Relaxed structures: Re3Lu on amorphous Al2O3

The learned potential PET-MAD made the oxide and the electrode by melting and quenching. DFT then relaxed the atoms toward forces of 0.1 eV/Å.

A periodic stack of oxide and electrode (Al58Lu17O87Re49), relaxed in r2SCAN:
211
Lattice="10.5 0 0 0 10.5 0 0 0 28.3047" pbc="T T T"
O 8.888 2.625 0.04
O 9.093 5.941 0.296
O 0.826 6.877 0.281
O 6.411 6.89 0.325
O 8.823 8.505 0.306
Al 1.604 3.14 0.416
O 4.462 10.333 0.427
Al 8.607 10.35 0.495
O 3.401 2.719 0.578
Al 4.695 1.502 0.671
O 0.124 4.046 1.085
Al 5.135 5.905 1.073
O 1.846 9.53 1.076
O 1.073 1.585 1.228
Al 7.432 7.975 1.254
O 3.514 6.484 1.449
Al 10.438 5.771 1.576
O 7.199 9.654 1.682
O 9.222 0.854 1.838
Al 9.324 2.685 1.8
O 5.74 1.555 2.098
O 7.844 3.518 2.442
O 5.739 5 2.424
Al 0.364 0.94 2.75
O 1.12 6.228 2.844
O 7.207 7.092 2.759
Al 1.897 9.461 2.833
Al 6.467 0.111 2.914
Al 7.614 5.263 2.976
O 9.334 5.691 3.093
Al 2.8 6.524 3.054
Al 6.463 2.696 3.275
O 10.301 2.498 3.404
O 0.155 9.711 3.381
O 2.164 0.606 3.461
O 2.702 8.164 3.741
O 3.308 5.162 4.049
O 5.691 9.445 4.028
O 7.188 1.255 4.112
Al 5.127 4.964 4.119
Al 6.526 7.827 4.202
O 5.076 3.19 4.323
Al 0.052 6.165 4.299
O 7.024 4.779 4.603
O 5.239 6.694 4.712
Al 0.024 3.009 5.079
Al 10.382 9.383 5.118
Al 2.292 0.841 5.223
O 0.678 4.737 5.211
O 0.393 7.64 5.229
O 7.777 7.945 5.334
Al 2.453 4.858 5.63
Al 2.267 8.186 5.573
O 4.043 0.989 5.671
Al 5.077 10.048 5.672
Al 7.753 1.221 5.841
O 1.32 2.129 5.763
O 8.915 2.753 5.832
O 1.538 9.8 5.78
Al 4.738 2.639 6.042
O 9.08 10.253 5.974
Al 7.612 3.987 6.064
O 2.787 6.551 6.227
O 4.027 8.724 6.158
Al 4.534 7.045 6.305
O 6.503 2.618 6.435
O 6.619 10.352 6.476
O 3.47 3.786 6.56
Al 7.86 9.048 6.641
O 8.118 5.113 7.273
O 5.532 6.473 7.558
O 7.844 8.083 8.104
Al 7.22 6.336 8.291
Lu 2.722 2.922 8.943
Lu 8.865 3.894 8.966
Re 5.774 2.919 9.303
Lu 4.454 5.795 9.356
Lu 0.294 6.472 10.173
Lu 7.525 8.775 10.176
Re 4.501 1.261 10.571
Re 0.545 3.651 10.812
Re 7.064 5.316 10.779
Lu 7.557 1.771 11
Re 0.335 1.082 11.202
Re 4.716 9.403 11.382
Re 5.125 3.726 11.471
Re 2.742 4.933 11.461
Re 5.468 7.087 11.634
Re 2.75 7.518 11.682
Re 2.603 2.226 11.948
Re 0.448 8.912 11.904
Re 9.113 4.712 12.104
Re 8.668 7.195 12.316
Re 8.869 10.172 12.438
Re 2.594 10.245 12.457
Re 9.986 2.32 13.077
Re 0.603 6.593 13.155
Re 6.818 8.811 13.154
Re 7.468 3.229 13.397
Lu 5.244 1.084 13.48
Re 1.22 4.197 13.498
Re 4 3.715 13.834
Re 3.231 6.203 13.805
Re 4.245 8.55 13.902
Re 0.457 0.105 13.987
Lu 6.179 5.807 13.963
Re 9.415 8.448 14.457
Re 2.243 1.966 14.551
Re 1.617 7.947 15.042
Lu 8.027 0.597 15.101
Lu 9.045 5.69 15.287
Re 2.962 10.27 15.478
Re 6.781 8.128 15.569
Re 6.551 3.389 15.758
Re 1.683 5.37 15.768
Lu 10.309 2.655 15.98
Re 4.228 4.8 16.131
Re 4.208 2.133 16.237
Re 4.208 7.354 16.207
Re 0.328 9.984 16.413
Re 5.306 9.988 16.376
Re 6.411 5.873 17.047
Re 0.274 7.44 17.154
Re 8.615 8.778 17.208
Re 6.51 1.38 17.387
Re 2.487 3.368 17.492
Re 2.63 8.856 17.512
Re 8.105 3.885 17.656
Re 0.075 4.928 17.698
Re 9.007 0.754 17.953
Re 1.261 1.26 18.01
Lu 5.895 8.345 18.594
Lu 2.673 6.174 18.667
Lu 5.223 3.834 18.8
Lu 3.834 0.602 18.867
Lu 8.701 6.409 19.127
Re 10.275 2.941 19.246
Re 7.904 2.279 19.518
Lu 0.119 9.443 19.474
O 5.006 5.075 20.715
O 2.256 6.125 20.827
O 9.914 7.614 20.882
O 8.202 5.288 21.094
O 6.612 2.164 21.235
O 6.792 7.466 21.331
Al 6.551 5.661 21.391
Al 9.416 4.071 21.639
Al 0.783 6.709 21.604
Al 3.637 5.529 21.719
O 8.2 9.775 21.707
Al 7.027 0.494 21.921
Al 8.523 8.11 21.919
Al 5.55 8.311 22.372
O 0.183 5.213 22.489
O 5.415 10.106 22.492
O 4.184 7.092 22.561
Al 6.6 3.06 22.806
O 1.403 7.776 22.91
O 8.451 3.443 23.128
O 3.002 4.53 23.09
O 6.187 4.928 23.053
O 7.237 1.295 23.483
O 9.124 7.679 23.561
O 4.999 2.466 23.673
Al 4.756 0.627 23.783
Al 1.32 4.877 23.8
O 6.458 7.818 23.846
Al 2.91 7.266 23.9
O 3.01 0.997 24.184
Al 3.192 2.95 24.159
Al 5.879 6.177 24.3
Al 8.383 2.226 24.41
Al 0.243 7.724 24.431
O 1.429 3.287 24.535
O 1.514 6.353 24.795
O 3.317 8.794 24.805
O 0.579 9.516 24.93
Al 7.996 7.796 24.985
O 4.307 6.469 25.062
O 9.774 1.51 25.213
Al 2.243 10.172 25.152
O 5.394 0.543 25.448
O 8.088 9.574 25.48
Al 5.448 2.306 25.699
O 7.199 2.619 25.686
O 7.081 6.278 25.653
O 3.955 3.282 25.78
Al 9.698 10.289 25.796
Al 0.356 2.844 25.861
O 9.648 7.517 25.994
Al 4.333 7.932 26.042
O 9.944 4.224 26.264
Al 6.599 10.089 26.368
O 5.789 8.602 26.582
O 2.306 10.328 26.926
O 1.242 2.211 27.197
Al 6.579 5.755 27.244
Al 7.333 2.469 27.515
Al 3.897 3.773 27.493
O 3.266 7.771 27.454
O 10.039 10.434 27.531
O 7.385 0.579 27.629
O 5.492 2.401 27.587
O 7.385 4.307 27.624
Al 9.827 7.343 27.729
Al 9.173 4.323 27.799
O 4.917 5.196 27.756
O 2.348 4.673 27.856
Al 1.091 0.587 28.062
Al 2.461 6.385 28.228
Al 3.148 9.401 28.21

A periodic stack of oxide and electrode (Al58Lu17O87Re49), relaxed in r2SCAN:
211
Lattice="10.5 0 0 0 10.5 0 0 0 27.9262" pbc="T T T"
O 9.797 0.617 0.152
O 7.122 2.141 0.356
O 6.938 7.332 0.388
O 2.279 9.732 0.388
O 2.432 1.739 0.528
Al 2.296 7.733 0.716
Al 0.386 9.747 0.771
O 4.183 7.772 0.937
Al 8.173 0.875 1
O 5.081 3.34 1.185
Al 6.857 3.922 1.182
O 0.214 2.929 1.274
Al 1.396 4.379 1.361
O 2.322 6.063 1.445
O 0.642 8.092 1.483
Al 2.43 0.606 1.85
O 10.388 5.179 1.957
Al 7.295 6.992 2.113
O 6.694 5.361 2.308
O 0.834 0.154 2.409
O 7.954 3.332 2.444
Al 0.01 6.823 2.537
O 8.554 0.428 2.602
Al 4.149 3.061 2.647
Al 9.672 3.629 2.551
O 2.62 3.977 2.748
Al 4.557 7.894 2.665
O 3.68 1.313 2.966
O 8.826 7.177 3.022
O 6.258 8.146 3.026
Al 2.69 5.712 3.128
Al 9.997 0.739 3.494
O 3.719 9.133 3.623
O 4.181 6.42 3.67
O 1.257 6.485 3.811
O 10.186 2.501 3.864
Al 7.179 4.246 3.917
O 5.188 3.517 4.031
Al 4.306 0.258 4.248
O 9.002 4.863 4.302
O 6.077 0.1 4.577
Al 6.443 8.86 4.685
Al 8.491 6.575 4.775
O 6.821 5.81 4.923
O 7.736 2.923 5.137
O 9.894 10.41 5.095
Al 5.141 6.211 5.25
Al 9.607 3.458 5.283
O 7.919 8.304 5.354
Al 3.397 8.596 5.433
Al 6.841 1.48 5.601
Al 1.041 6.335 5.583
O 5.115 7.984 5.606
Al 4.425 3.344 5.682
O 9.978 7.142 5.731
O 0.675 4.584 5.783
O 3.488 10.351 5.783
Al 9.503 8.843 5.946
O 2.35 7.403 6.076
O 2.896 2.529 6.196
O 5.265 1.9 6.258
O 4.393 4.996 6.268
O 10.342 2.333 6.594
Al 9.578 0.746 6.735
Al 1.388 3.288 6.767
O 7.817 0.813 6.878
Al 3.798 1.056 7.18
O 9.83 9.641 7.486
O 1.857 4.033 8.23
Lu 3.838 4.856 8.56
Lu 6.778 0.841 8.897
Lu 4.062 8.327 9.14
Lu 8.168 5.559 9.677
Lu 9.765 9.218 9.684
Re 6.011 3.47 9.953
Lu 0.94 4.16 10.127
Lu 3.639 0.698 10.491
Re 8.377 2.793 10.805
Re 5.432 6.27 10.803
Re 2.728 6.28 10.944
Re 1.713 8.797 11.059
Re 6.242 9.338 11.063
Re 3.847 3.726 11.441
Re 8.285 0.302 11.497
Re 0.076 6.774 11.477
Re 8.053 7.59 11.636
Re 6.036 1.753 11.737
Re 4.19 8.327 12.04
Lu 0.385 1.683 12.128
Re 6.651 4.48 12.194
Re 9.263 4.559 12.353
Re 10.17 9.41 12.857
Re 1.398 4.788 13.106
Re 3.119 2.047 13.159
Re 4.037 5.538 13.151
Re 1.959 7.37 13.226
Re 2.43 10.072 13.193
Re 5.15 0.031 13.355
Re 6.37 6.726 13.435
Re 7.341 9.11 13.587
Re 5.29 3.126 13.968
Lu 8.032 1.649 14.137
Lu 9.594 6.792 14.326
Re 4.26 8.11 14.577
Re 10.207 3.952 14.771
Re 7.43 4.544 14.874
Re 2.869 3.593 15.127
Re 1.443 8.809 15.345
Re 9.252 9.375 15.306
Lu 0.753 1.25 15.477
Re 2.169 6.139 15.474
Re 3.866 0.159 15.577
Re 4.887 5.524 15.64
Re 6.803 7.304 15.874
Re 6.374 9.8 15.895
Re 5.364 3.013 16.55
Re 8.875 3.019 16.759
Re 9.073 5.7 16.865
Re 8.354 0.503 17.118
Re 0.834 4.063 17.17
Re 8.637 8.087 17.342
Re 2.838 2.453 17.435
Re 6.73 4.886 17.431
Lu 4.024 7.885 17.375
Re 0.818 6.683 17.492
Re 3.38 4.951 17.556
Re 0.335 9.263 17.594
Re 2.46 10.485 17.617
Re 5.338 0.772 17.747
Re 7.336 2.223 18.577
Lu 0.141 1.46 18.843
Lu 6.934 9.432 19.292
Lu 9.176 4.527 19.4
Lu 4.969 3.403 19.504
Al 3.7 0.223 19.884
Lu 1.449 8.287 20.158
O 2.227 10.209 20.819
O 4.245 1.605 21.033
O 7.965 8.21 20.985
O 7.483 0.296 21.096
O 9.932 0.707 21.107
Al 8.506 1.988 21.076
O 4.952 9.613 21.131
O 9.746 3.518 21.254
Al 5.773 0.716 21.519
O 4.562 4.068 21.527
O 1.639 2.224 21.579
Al 8.959 9.651 21.552
Al 1.087 0.58 21.785
O 0.066 8.733 21.832
O 5.446 6.865 21.869
Al 7.244 6.967 21.928
Al 3.291 2.833 21.989
Al 4.378 8.274 22.151
O 7.277 5.148 22.276
O 2.648 8.012 22.266
Al 0.621 3.535 22.398
Al 5.463 5.17 22.453
O 2.217 4.364 22.607
O 8.242 2.304 22.987
O 5.944 1.092 23.235
Al 8.309 4.077 23.341
Al 1.28 8.66 23.254
O 8.459 9.878 23.287
O 1.092 10.49 23.483
O 9.962 4.687 23.638
O 7.533 7.417 23.614
O 3.738 2.619 23.761
O 4.958 8.574 23.867
Al 7.699 0.883 24.026
O 0.674 2.605 24.019
Al 3.231 4.311 24.036
O 4.866 5.076 24.156
Al 8.87 8.423 24.154
O 0.004 7.902 24.399
Al 4.966 1.636 24.68
Al 0.475 1.057 24.775
Al 6.331 7.944 24.826
Al 0.431 4.068 24.982
O 7.518 4.22 24.969
O 2.265 8.585 24.951
Al 3.866 9.185 25.103
O 2.055 4.847 25.24
O 9.275 0.667 25.262
O 3.777 0.391 25.43
O 6.521 0.679 25.483
Al 5.853 4.729 25.795
O 8.013 8.6 25.759
Al 0.903 7.973 25.941
O 5.162 2.983 26.047
O 6.423 6.575 25.952
O 1.375 1.263 26.301
O 10.059 3.435 26.417
Al 8.557 4.418 26.44
O 5.186 8.704 26.376
O 9.245 6.042 26.557
Al 9.02 10.132 26.688
Al 2.641 5.386 26.846
O 4.391 5.637 26.91
Al 7.947 7.096 26.857
Al 6.04 10.262 26.904
O 1.91 7.016 27.032
O 10.41 9.001 26.986
Al 2.938 0.666 27.09
O 7.075 4.547 27.443
Al 5.256 7.12 27.488
Al 0.803 2.463 27.59
O 1.855 4.062 27.642
O 4.758 0.699 27.721
Al 5.456 2.328 27.687
O 7.546 10.089 27.79

A periodic stack of oxide and electrode (Al58Lu17O87Re49), relaxed in r2SCAN:
211
Lattice="10.5 0 0 0 10.5 0 0 0 28.5353" pbc="T T T"
O 0.638 0.035 0.16
O 6.111 7.256 0.448
O 6.379 10.368 0.392
O 8.566 1.644 0.467
Al 7.033 8.715 0.695
Al 6.891 5.746 0.818
Al 9.82 7.082 0.872
Al 10.116 1.075 1.033
Al 2.603 1.387 1.404
Al 3.873 5.867 1.375
O 5.433 4.884 1.513
Al 2.354 8.665 1.498
Al 7.489 0.71 1.803
O 8.389 6.309 1.802
O 0.856 7.606 1.77
O 0.946 1.84 2.106
O 3.606 2.657 2.114
O 2.662 10.29 2.192
O 6.492 2.052 2.321
O 3.556 7.488 2.253
O 7.418 9.356 2.304
Al 5.299 3.26 2.423
O 2.636 5.088 2.439
O 9.27 0.576 2.524
Al 1.55 6.393 3.01
O 0.014 5.549 3.241
Al 2.933 3.553 3.546
Al 8.815 6.062 3.475
Al 0.036 1.068 3.576
Al 2.749 0.109 3.982
O 4.652 4.018 3.959
Al 7.368 8.924 4.005
Al 4.049 7.771 4.105
O 5.957 7.831 4.205
Al 10.413 4.09 4.266
O 8.641 4.561 4.427
O 2.087 7.25 4.434
O 8.582 7.503 4.425
O 3.033 1.8 4.49
O 3.771 9.413 4.492
O 1.009 10.39 4.486
O 10.255 2.371 4.688
O 1.656 4.185 4.713
O 7.669 10.418 4.847
Al 4.833 4.795 5.531
O 4.298 6.5 5.472
O 5.752 2.064 5.764
Al 5.902 7.319 5.949
Al 7.199 1.161 5.984
Al 4.061 2.002 5.958
Al 7.966 4.438 6.112
O 6.425 5.304 6.076
Al 8.967 7.295 6.207
Al 1.708 7.367 6.16
O 0.012 8.142 6.234
Al 0.741 9.77 6.158
Al 10.06 2.208 6.503
O 8.333 2.684 6.468
O 3.662 3.75 6.452
Al 1.971 4.337 6.506
O 5.221 8.868 6.608
O 9.119 5.621 6.811
O 7.444 7.892 6.795
O 2.24 8.981 6.845
O 0.093 0.623 7.032
O 1.699 5.94 7.128
O 0.602 3.445 7.162
O 3.561 0.94 7.27
O 7.392 0.326 7.524
Al 3.873 9.619 7.517
Al 6.586 9.236 7.768
Lu 10.174 4.928 8.783
Lu 0.988 0.788 9.15
Lu 4.386 1.789 9.243
Lu 7.834 1.299 9.436
Lu 5.489 6.146 9.849
Lu 2.415 7.848 9.875
Re 5.075 9.313 9.853
Lu 7.91 8.375 10.588
Re 6.363 3.502 10.724
Re 10.018 2.709 10.992
Re 8.316 5.021 11.081
Re 3.815 4.028 11.165
Re 3.359 10.408 11.224
Re 1.971 2.317 11.275
Re 1.126 4.834 11.332
Re 0.188 7.227 11.484
Re 0.492 9.935 11.547
Re 6.11 0.404 11.587
Re 4.893 8.105 12.005
Re 3.167 6.271 12.111
Re 8.667 0.252 12.239
Re 7.708 2.603 12.591
Re 4.699 2.163 12.712
Re 8.714 6.956 12.907
Re 2.292 8.661 12.94
Lu 6.182 5.318 13.044
Re 9.87 4.399 13.115
Re 2.188 0.826 13.384
Re 7.037 8.769 13.422
Re 10.31 1.865 13.484
Re 4.593 10.095 13.595
Re 1.024 6.47 13.774
Lu 2.657 3.878 13.964
Lu 10.104 9.241 14.326
Re 6.756 0.927 14.368
Lu 4.126 7.119 14.854
Re 8.234 3.366 15.079
Re 5.645 3.476 15.21
Re 9.344 5.893 15.225
Re 4.106 1.447 15.382
Re 7.266 7.348 15.461
Re 2.61 9.519 15.458
Re 1.383 1.415 15.681
Re 0.389 3.845 15.829
Re 9.283 1.35 16.14
Re 1.147 7.32 16.143
Re 7.762 9.825 16.099
Re 5.205 9.783 16.286
Re 3.234 3.278 16.918
Re 7.485 5.022 16.936
Re 4.972 5.325 16.906
Re 0.63 9.835 17.135
Re 9.166 7.755 17.165
Lu 6.379 2.039 17.424
Re 6.025 7.643 17.535
Re 3.541 7.956 17.529
Re 2.745 0.437 17.647
Re 2.32 5.597 17.565
Re 10.282 5.481 17.719
Re 1.136 2.538 17.965
Re 8.974 3.393 18.024
Lu 8.838 10.346 18.736
Lu 1.223 8.037 19.25
Lu 7.971 6.369 19.54
Lu 4.471 5.929 19.669
Lu 0.779 4.452 20.017
Al 8.8 2.445 20.384
O 9.001 0.744 20.777
O 6.294 6.076 21.004
O 2.008 8.813 21.334
O 9.216 6.021 21.51
Al 8.205 9.801 21.502
O 9.974 3.33 21.704
O 3.236 6.069 21.675
O 9.897 9.03 21.673
O 4.739 1.077 21.846
O 7.455 3.139 21.788
O 1.383 1.14 21.974
O 4.886 8.396 21.996
Al 3.171 7.801 22.12
Al 0.857 9.938 22.098
Al 8.613 4.46 22.183
Al 3.101 1.549 22.305
O 2.65 3.252 22.257
Al 6.276 7.257 22.262
O 7.037 0.311 22.445
Al 6.345 1.954 22.462
Al 9.409 7.529 22.471
O 7.751 8.18 22.543
Al 5.442 10.012 22.472
Al 0.835 2.831 22.76
Al 2.761 4.893 22.916
O 1.022 4.736 23.27
O 0.833 9.777 23.847
O 8.603 5.078 23.872
O 10.461 7.238 23.915
O 2.892 7.608 23.863
O 3.082 1.024 24.011
O 5.606 2.357 24.03
O 5.993 6.731 23.969
O 5.242 9.95 24.209
O 3.877 4.993 24.326
Al 10.341 5.532 24.296
O 0.521 2.255 24.4
Al 4.276 6.745 24.646
Al 1.556 0.586 24.845
Al 7.28 5.82 24.944
Al 1.279 8.277 24.915
Al 4.611 1.04 24.959
Al 5.015 3.727 25.063
O 6.278 4.67 25.681
Al 5.704 9.182 25.761
O 2.183 9.622 25.849
O 4.009 2.564 25.921
O 0.168 4.89 25.881
Al 0.368 2.974 26.092
O 4.614 7.732 26.114
O 8.465 6.415 26.179
O 1.984 6.866 26.175
O 7.329 8.898 26.158
O 10.441 8.682 26.419
O 5.016 0.148 26.49
O 1.361 1.427 26.479
Al 8.77 8.162 26.708
O 9.255 3.2 26.878
Al 2.779 2.324 27.115
Al 9.207 5.045 27.151
Al 3.257 7.522 27.247
O 1.758 3.735 27.291
Al 1.498 5.505 27.271
Al 1.2 9.655 27.323
O 6.218 2.407 27.715
Al 5.351 0.969 28.003
Al 7.833 2.864 27.958
O 10.448 5.897 28.215
O 7.848 4.659 28.327
O 3.109 6.059 28.295
O 2.523 8.743 28.285
O 3.521 1.371 28.406
O 8.712 8.207 28.532

A periodic stack of oxide and electrode (Al58Lu17O87Re49), relaxed in r2SCAN:
211
Lattice="10.5 0 0 0 10.5 0 0 0 27.647" pbc="T T T"
O 7.5 3.175 0.013
Al 4.628 5.403 0.244
O 8.012 0.602 0.413
O 5.676 6.784 0.545
Al 7.516 7.109 0.465
O 3.448 8.728 0.451
O 4.944 3.62 0.574
O 2.866 5.476 0.624
Al 5.246 8.635 0.908
Al 1.993 7.613 0.952
O 3.965 1.04 1.228
O 0.492 6.376 1.155
O 7.082 8.772 1.233
Al 2.458 10.378 1.255
Al 0.27 2.263 1.411
Al 6.488 3.318 1.487
O 1.32 3.559 1.832
O 1.35 9.075 1.816
O 1.44 1.102 2.136
O 8.369 6.932 2.061
Al 8.19 0.97 2.219
O 6.464 1.704 2.299
Al 1.972 5.162 2.29
O 9.318 2.385 2.397
O 6.647 4.678 2.501
O 4.947 9.527 2.481
O 9.266 10.037 2.465
Al 9.98 6.484 2.614
O 2.649 6.885 2.59
Al 8.19 8.618 2.699
Al 4.952 0.817 2.753
Al 2.209 2.494 3.166
Al 0.348 9.525 3.221
O 3.108 4.13 3.368
O 0.574 5.493 3.583
O 9.847 7.986 3.655
O 3.701 1.599 3.772
O 5.319 7.067 3.756
Al 6.533 5.736 3.875
Al 3.551 7.121 4.053
Al 5.396 8.917 4.101
O 8.301 1.099 4.243
Al 9.494 2.413 4.232
O 7.244 9.02 4.204
O 0.817 2.415 4.4
O 5.522 0.211 4.669
O 1.208 9.844 4.663
O 7.932 6.272 4.763
O 3.751 8.662 4.875
Al 3.849 4.376 4.973
O 5.65 4.621 5.077
Al 7.248 0.111 5.198
O 2.936 5.92 5.217
Al 9.094 7.44 5.246
O 8.654 3.548 5.32
Al 1.138 5.709 5.259
Al 4.329 1.48 5.509
Al 2.46 9.518 5.822
O 3.19 3.004 5.891
Al 6.904 3.603 5.91
O 0.115 6.875 5.986
Al 1.397 2.73 6.078
O 5.845 2.22 6.229
O 0.783 4.369 6.27
O 3.27 0.464 6.535
O 9.063 8.633 6.501
O 7.424 0.149 6.948
O 10.43 2.158 6.956
Al 9.598 3.862 6.994
O 1.925 8.493 7.167
Al 0.173 8.02 7.426
O 7.644 3.752 7.558
Al 8.601 9.665 7.849
Lu 6.773 1.789 8.316
Lu 3.348 1.095 8.745
Lu 0.006 1.784 9.063
Re 0.538 4.935 9.111
Lu 7.665 5.164 9.291
Lu 2.462 8.114 9.297
Re 10.22 9.407 9.73
Re 3.821 5.246 10.028
Re 9.99 6.917 10.185
Re 5.119 2.979 10.396
Re 2.242 3.309 10.352
Re 4.671 9.88 10.719
Lu 7.545 8.573 10.906
Re 1.639 0.051 10.961
Re 9.76 4.056 10.969
Re 4.649 7.393 11.221
Re 6.649 1.198 11.318
Re 9.191 0.604 11.494
Re 6.872 4.244 11.861
Re 3.588 1.423 12.027
Re 0.74 2.307 12.008
Lu 1.659 5.89 12.101
Re 4.34 4.864 12.399
Re 9.013 6.014 12.367
Re 3.022 9.031 12.528
Lu 10.465 8.622 12.58
Re 8.494 2.542 13.04
Re 6.452 6.567 12.972
Re 5.62 2.51 13.259
Lu 5.794 9.691 13.34
Re 2.788 3.265 13.58
Re 4.128 6.985 13.938
Re 0.099 3.897 14.022
Re 8.58 10.49 13.962
Lu 1.289 0.522 14.271
Re 8.119 7.917 14.262
Re 10.216 6.461 14.709
Re 1.793 8.041 14.668
Lu 7.872 4.695 14.899
Re 4.096 1.516 15.116
Re 6.886 1.529 15.16
Re 2.055 5.376 15.237
Re 3.908 9.627 15.308
Re 9.444 2.199 15.628
Lu 4.875 4.302 15.767
Re 6.1 7.292 15.819
Re 10.032 9.375 15.796
Re 1.563 2.929 15.887
Re 7.091 9.591 16.233
Re 3.494 7.191 16.455
Re 8.788 7.262 16.788
Re 0.81 7.256 17.061
Re 2.069 9.548 17.068
Re 5.544 1.117 17.33
Re 7.721 2.844 17.352
Re 3.221 2.287 17.503
Re 7.198 5.37 17.541
Re 2.902 4.899 17.646
Re 4.94 9.137 17.605
Lu 10.313 4.608 17.681
Lu 0.035 0.983 18.106
Re 5.063 6.19 18.345
Re 3.296 0.244 18.821
Lu 7.197 8.237 19.112
Lu 5.243 3.401 19.225
Lu 2.72 7.729 19.289
O 10.319 5.012 19.909
Al 8.522 4.143 20.05
O 10.193 0.574 20.454
Al 9.635 6.719 20.453
O 6.83 3.778 20.686
O 2.55 0.678 20.766
O 8.681 8.281 20.824
O 8.163 5.769 20.867
O 1.45 8.459 20.932
Al 6.35 5.712 20.952
Al 1.098 10.178 21.037
O 9.55 3.195 21.34
Al 9.072 1.51 21.493
O 4.504 2.909 21.451
Al 2.983 2.05 21.726
Al 0.382 4.403 21.686
O 6.128 7.47 21.665
O 7.344 1.466 21.787
O 2.089 3.62 21.908
O 0.32 6.404 21.903
Al 6.262 2.859 22.096
O 3.252 6.213 22.346
Al 7.625 8.276 22.29
Al 3.788 4.482 22.354
Al 1.89 7.458 22.361
O 5.612 4.931 22.548
O 3.463 8.644 22.577
Al 4.699 7.386 22.741
O 1.276 10.402 22.868
O 9.256 1.025 23.234
O 3.527 1.23 23.305
O 7.115 9.604 23.258
O 8.42 7.175 23.434
Al 2.971 10.062 23.415
O 10.475 4.677 23.519
Al 7.471 0.748 23.679
Al 10.121 6.491 23.665
O 6.187 2.149 23.807
Al 0.211 0.674 24.038
O 1.05 7.681 23.965
O 4.06 3.867 24.11
O 5.292 7.016 24.32
Al 4.547 2.174 24.434
Al 5.201 5.309 24.682
O 0.841 2.177 24.825
Al 0.021 3.763 24.991
Al 7.794 6.97 25.102
O 3.006 9.433 25.09
O 9.561 6.473 25.387
Al 1.348 8.692 25.438
O 6.888 5.352 25.464
O 0.444 10.241 25.489
O 7.78 0.628 25.596
O 8.967 3.304 25.673
O 4.448 1.373 26.024
O 0.84 4.831 26.239
O 4.123 5.207 26.193
Al 1.215 1.397 26.413
Al 7.969 4.462 26.54
O 7.681 8.11 26.496
Al 3.871 10.07 26.519
Al 2.496 4.585 26.729
Al 8.506 1.822 26.812
O 2.466 2.839 26.939
O 1.192 7.643 26.852
Al 7.286 9.883 26.912
Al 10.413 6.272 26.967
O 5.508 9.659 27.056
O 2.306 0.266 27.184
O 10.313 1.84 27.421
O 8.644 5.76 27.522
Al 4.002 2.218 27.554
